Relaxed structures: Fd-3m Si(110) on I-43d Th3Sb4(110)

6 cells of Si(110) on 2 of Th3Sb4(110), with [1-1-1] along [001]; the film is strained by +0.3% and +0.3% in the plane and +0.0% along its normal. The learned potential PET-MAD placed the film on the substrate, for up to three pairs of terminations. DFT then relaxed up to 6 Å on each side of the interface, with the rest of the substrate held and the rest of the film rigid, and the same atoms of each slab alone.

The interface (H12Sb56Si144Th42), relaxed in r2SCAN+rVV10:
254
Lattice="5.4457 7.7014 0 -10.8914 7.7014 0 0 0 60.48" pbc="T T F"
Sb -9.131 7.886 6.828
Sb -0.962 7.886 6.828
Sb -2.169 2.664 7.714
Sb -4.892 10.365 7.714
Th -6.195 7.524 7.867
Th 1.974 7.524 7.867
Th -2.166 5.675 8.636
Th -4.889 13.377 8.636
Sb -5.27 4.56 8.812
Sb 2.898 4.56 8.812
Th 0.715 2.246 9.136
Th -2.007 9.947 9.136
Sb -8.095 7.71 10.243
Sb -4.006 7.747 10.197
Sb 0.074 7.71 10.243
Sb 4.162 7.747 10.197
Th -3.42 2.503 10.874
Th -6.142 10.204 10.874
Sb -0.882 4.379 11.189
Sb -3.605 12.081 11.189
Th -6.097 5.739 11.735
Th 2.071 5.739 11.735
Sb 1.796 2.54 12.372
Sb -0.927 10.242 12.372
Th -10.211 7.22 12.603
Th -2.042 7.22 12.603
Sb -3.649 4.546 13.437
Sb -5.011 8.396 13.437
Sb 3.158 8.396 13.437
Sb -6.372 12.247 13.437
Th -0.681 3.369 14.271
Th -3.404 11.071 14.271
Sb -7.734 6.391 14.502
Sb 0.435 6.391 14.502
Th -7.488 9.627 15.104
Th 0.681 9.627 15.104
Sb 0.435 0.615 15.706
Sb -2.288 8.316 15.706
Th -4.765 6.257 15.938
Th 3.404 6.257 15.938
Sb -2.666 3.851 16.772
Sb 1.418 3.851 16.772
Sb -5.389 11.552 16.772
Sb -1.305 11.552 16.772
Th -8.849 6.257 17.605
Th -0.681 6.257 17.605
Sb -6.372 8.316 17.837
Sb 1.796 8.316 17.837
Th -0.681 1.925 18.439
Th -3.404 9.627 18.439
Sb -3.649 6.391 19.041
Sb 4.519 6.391 19.041
Th -4.765 3.369 19.273
Th -7.488 11.071 19.273
Sb 0.435 4.546 20.106
Sb -9.095 8.396 20.106
Sb -0.927 8.396 20.106
Sb -2.288 12.247 20.106
Th -6.126 7.22 20.94
Th 2.042 7.22 20.94
Sb -2.288 2.54 21.172
Sb -5.011 10.242 21.172
Th -2.042 5.776 21.774
Th -4.765 13.477 21.774
Sb -5.011 4.466 22.376
Sb 3.158 4.466 22.376
Th 0.681 2.407 22.608
Th -2.042 10.108 22.608
Sb -8.112 7.701 23.441
Sb -4.028 7.701 23.441
Sb 0.057 7.701 23.441
Sb 4.141 7.701 23.441
Th -3.404 2.407 24.275
Th -6.126 10.108 24.275
Sb -0.976 4.445 24.506
Sb -3.618 12.142 24.475
Th 2.01 5.758 25.049
Th -6.09 5.745 25.164
Sb 1.757 2.52 25.751
Sb -0.877 10.198 25.819
Th -4.721 14.871 25.859
Th -2.048 7.186 25.957
Sb 3.098 8.449 26.639
Sb -6.428 12.259 26.652
Sb -5.009 8.38 26.771
Sb -3.652 4.545 27.134
Th -3.485 11.112 27.515
Th -0.687 3.419 27.66
Sb 0.366 6.32 27.744
Sb -7.749 6.316 27.884
Th -7.466 9.573 28.472
Th 0.616 9.394 28.667
Sb -10.332 8.107 28.898
Th 3.258 6.438 29.016
Sb -2.373 8.486 29.285
Th -4.926 6.417 29.43
Sb -5.577 11.885 29.745
Sb -2.067 1.991 30.068
Si -0.401 4.864 31.032
Si 0.801 7.003 31.112
Si -0.884 11.9 31.099
Si -2.684 5.482 31.246
Si -6.003 8.662 31.284
Si -4.015 3.5 31.37
Si -8.202 9.622 31.353
Si -2.309 10.024 31.381
Si -9.636 7.762 31.453
Si -4.608 10.511 31.621
Si 4.412 8.133 31.824
Si 2.967 6.322 31.874
Si -6.816 5.418 33.15
Si -3.646 13.835 33.146
Si -0.049 3.753 33.169
Si -3.215 6.76 33.187
Si -5.509 7.378 33.207
Si 0.441 8.064 33.232
Si -1.843 8.689 33.269
Si -8.707 10.695 33.345
Si 1.707 10.036 33.391
Si -5.025 11.948 33.391
Si -7.297 12.537 33.485
Si -1.453 1.89 33.554
Si -9.539 7.416 35.149
Si -0.512 4.906 35.188
Si -2.786 5.546 35.187
Si 0.836 6.828 35.203
Si -5.954 8.693 35.164
Si -8.222 9.362 35.212
Si -2.313 9.989 35.198
Si -1.009 11.949 35.187
Si -4.187 3.646 35.257
Si 3.11 6.226 35.289
Si 4.537 8.097 35.266
Si -4.578 10.623 35.259
Si -1.418 1.679 37.135
Si -0.055 3.602 37.135
Si -6.863 5.53 37.135
Si -3.233 6.813 37.135
Si -5.5 7.452 37.135
Si 0.398 8.097 37.135
Si -1.87 8.736 37.135
Si 1.761 10.02 37.135
Si -8.679 10.664 37.135
Si -5.048 11.947 37.135
Si -7.316 12.587 37.135
Si -3.685 13.87 37.135
Si -4.141 3.604 39.055
Si -0.51 4.888 39.055
Si -2.778 5.527 39.055
Si 3.12 6.171 39.055
Si 0.853 6.811 39.055
Si -9.586 7.455 39.055
Si 4.483 8.094 39.055
Si -5.956 8.739 39.055
Si -8.223 9.378 39.055
Si -2.325 10.022 39.055
Si -4.593 10.661 39.055
Si -0.962 11.945 39.055
Si -1.418 1.679 40.975
Si -0.055 3.602 40.975
Si -6.863 5.53 40.975
Si -3.233 6.813 40.975
Si -5.5 7.452 40.975
Si 0.398 8.097 40.975
Si -1.87 8.736 40.975
Si 1.761 10.02 40.975
Si -8.679 10.664 40.975
Si -5.048 11.947 40.975
Si -7.316 12.587 40.975
Si -3.685 13.87 40.975
Si -4.141 3.604 42.895
Si -0.51 4.888 42.895
Si -2.778 5.527 42.894
Si 3.12 6.171 42.895
Si 0.853 6.811 42.894
Si -9.586 7.455 42.895
Si 4.483 8.094 42.894
Si -5.956 8.739 42.895
Si -8.223 9.378 42.894
Si -2.325 10.022 42.895
Si -4.593 10.661 42.894
Si -0.962 11.945 42.894
Si -1.418 1.679 44.814
Si -0.055 3.602 44.814
Si -6.863 5.53 44.814
Si -3.233 6.813 44.814
Si -5.5 7.452 44.814
Si 0.398 8.097 44.814
Si -1.87 8.736 44.814
Si 1.761 10.02 44.814
Si -8.679 10.664 44.814
Si -5.048 11.947 44.814
Si -7.316 12.587 44.814
Si -3.685 13.87 44.814
Si -4.141 3.604 46.734
Si -0.51 4.888 46.734
Si -2.778 5.527 46.734
Si 3.12 6.171 46.734
Si 0.853 6.811 46.734
Si -9.586 7.455 46.734
Si 4.483 8.094 46.734
Si -5.956 8.739 46.734
Si -8.223 9.378 46.734
Si -2.325 10.022 46.734
Si -4.593 10.661 46.734
Si -0.962 11.945 46.734
Si -1.415 1.683 48.647
Si -0.051 3.603 48.649
Si -6.861 5.534 48.647
Si -3.23 6.817 48.647
Si -5.497 7.454 48.649
Si 0.4 8.101 48.647
Si -1.866 8.738 48.649
Si 1.764 10.021 48.649
Si -8.676 10.668 48.647
Si -5.046 11.951 48.647
Si -7.312 12.588 48.649
Si -3.682 13.872 48.649
Si -4.134 3.611 50.56
Si -0.504 4.894 50.56
Si -2.77 5.528 50.56
Si 3.127 6.178 50.56
Si 0.86 6.812 50.56
Si -9.58 7.462 50.56
Si 4.491 8.095 50.56
Si -5.949 8.745 50.56
Si -8.216 9.379 50.56
Si -2.319 10.029 50.56
Si -4.586 10.663 50.56
Si -0.955 11.946 50.56
Si -1.409 1.697 52.456
Si -0.038 3.595 52.456
Si -6.855 5.547 52.456
Si -3.224 6.831 52.456
Si -5.484 7.446 52.456
Si 0.406 8.114 52.456
Si -1.854 8.729 52.456
Si 1.777 10.013 52.456
Si -8.67 10.682 52.456
Si -5.04 11.965 52.456
Si -7.299 12.58 52.456
Si -3.669 13.864 52.456
H -1.122 0.884 53.677
H -3.954 3.125 53.678
H -0.324 4.408 53.678
H -6.567 4.734 53.677
H 3.307 5.692 53.678
H -2.937 6.018 53.677
H -9.4 6.976 53.678
H 0.694 7.302 53.677
H -5.769 8.259 53.678
H -2.139 9.543 53.678
H -8.383 9.869 53.677
H -4.752 11.152 53.677

The strained slab of Fd-3m Si(110) alone (H12Si144), relaxed in r2SCAN+rVV10:
156
Lattice="5.4457 7.7014 0 -10.8914 7.7014 0 0 0 35.84" pbc="T T F"
Si -2.856 5.64 6.684
Si 0.774 6.924 6.683
Si 4.405 8.208 6.683
Si -8.302 9.491 6.683
Si -4.671 10.774 6.684
Si -1.041 12.058 6.684
Si -4.296 3.939 7.371
Si -0.665 5.222 7.371
Si 2.965 6.506 7.371
Si -9.742 7.79 7.371
Si -6.111 9.073 7.371
Si -2.481 10.357 7.371
Si -1.436 1.624 8.742
Si -6.882 5.475 8.742
Si -3.252 6.759 8.742
Si 0.379 8.042 8.742
Si -8.697 10.609 8.742
Si -5.067 11.893 8.742
Si -0.067 3.523 8.801
Si -5.512 7.374 8.801
Si -1.882 8.658 8.801
Si 1.749 9.941 8.801
Si -7.328 12.508 8.801
Si -3.697 13.792 8.8
Si -4.173 3.585 10.708
Si -0.543 4.868 10.708
Si -2.812 5.509 10.692
Si 3.088 6.152 10.708
Si 0.819 6.792 10.692
Si -9.619 7.435 10.708
Si 4.449 8.076 10.692
Si -5.989 8.719 10.708
Si -8.258 9.36 10.692
Si -2.358 10.003 10.708
Si -4.628 10.643 10.692
Si -0.997 11.927 10.692
Si -1.447 1.648 12.624
Si -0.084 3.57 12.623
Si -6.893 5.498 12.624
Si -3.262 6.782 12.624
Si -5.529 7.421 12.623
Si 0.369 8.066 12.624
Si -1.899 8.705 12.623
Si 1.731 9.988 12.623
Si -8.708 10.633 12.624
Si -5.077 11.916 12.624
Si -7.345 12.555 12.623
Si -3.714 13.839 12.623
Si -4.17 3.573 14.543
Si -0.539 4.857 14.543
Si -2.807 5.496 14.543
Si 3.091 6.14 14.543
Si 0.824 6.779 14.543
Si -9.615 7.424 14.543
Si 4.454 8.063 14.543
Si -5.985 8.707 14.543
Si -8.252 9.346 14.543
Si -2.354 9.991 14.543
Si -4.622 10.63 14.543
Si -0.991 11.914 14.543
Si -1.447 1.648 16.463
Si -0.084 3.57 16.463
Si -6.893 5.498 16.463
Si -3.262 6.782 16.463
Si -5.529 7.421 16.463
Si 0.369 8.066 16.463
Si -1.899 8.705 16.463
Si 1.731 9.988 16.463
Si -8.708 10.633 16.463
Si -5.077 11.916 16.463
Si -7.345 12.555 16.463
Si -3.714 13.839 16.463
Si -4.17 3.573 18.383
Si -0.539 4.857 18.383
Si -2.807 5.496 18.383
Si 3.091 6.14 18.383
Si 0.824 6.779 18.383
Si -9.615 7.424 18.383
Si 4.454 8.063 18.383
Si -5.985 8.707 18.383
Si -8.252 9.346 18.383
Si -2.354 9.991 18.383
Si -4.622 10.63 18.383
Si -0.991 11.914 18.383
Si -1.447 1.648 20.303
Si -0.084 3.57 20.302
Si -6.893 5.498 20.303
Si -3.262 6.782 20.303
Si -5.529 7.421 20.302
Si 0.369 8.066 20.303
Si -1.899 8.705 20.302
Si 1.731 9.988 20.302
Si -8.708 10.633 20.303
Si -5.077 11.916 20.303
Si -7.345 12.555 20.302
Si -3.714 13.839 20.302
Si -4.17 3.573 22.222
Si -0.539 4.857 22.222
Si -2.807 5.496 22.222
Si 3.091 6.14 22.222
Si 0.824 6.779 22.222
Si -9.615 7.424 22.222
Si 4.454 8.063 22.222
Si -5.985 8.707 22.222
Si -8.252 9.346 22.222
Si -2.354 9.991 22.222
Si -4.622 10.63 22.222
Si -0.991 11.914 22.222
Si -1.444 1.652 24.135
Si -0.08 3.572 24.137
Si -6.89 5.502 24.135
Si -3.26 6.786 24.135
Si -5.526 7.423 24.137
Si 0.371 8.069 24.135
Si -1.895 8.706 24.137
Si 1.735 9.99 24.137
Si -8.705 10.637 24.135
Si -5.075 11.92 24.135
Si -7.341 12.557 24.137
Si -3.711 13.841 24.137
Si -4.163 3.58 26.048
Si -0.533 4.863 26.048
Si -2.799 5.497 26.049
Si 3.098 6.147 26.048
Si 0.831 6.781 26.049
Si -9.609 7.43 26.048
Si 4.462 8.064 26.049
Si -5.979 8.714 26.048
Si -8.245 9.348 26.049
Si -2.348 9.997 26.048
Si -4.615 10.631 26.049
Si -0.984 11.915 26.049
Si -1.438 1.665 27.944
Si -0.068 3.564 27.944
Si -6.884 5.516 27.944
Si -3.254 6.8 27.944
Si -5.513 7.415 27.944
Si 0.377 8.083 27.944
Si -1.883 8.698 27.944
Si 1.748 9.982 27.944
Si -8.699 10.65 27.944
Si -5.069 11.934 27.944
Si -7.328 12.549 27.944
Si -3.698 13.832 27.944
H -1.151 0.852 29.166
H -3.983 3.094 29.167
H -0.353 4.377 29.167
H -6.596 4.703 29.166
H 3.278 5.661 29.167
H -2.966 5.987 29.166
H -9.429 6.944 29.167
H 0.664 7.27 29.166
H -5.799 8.228 29.167
H -2.168 9.511 29.167
H -8.412 9.837 29.166
H -4.781 11.121 29.166
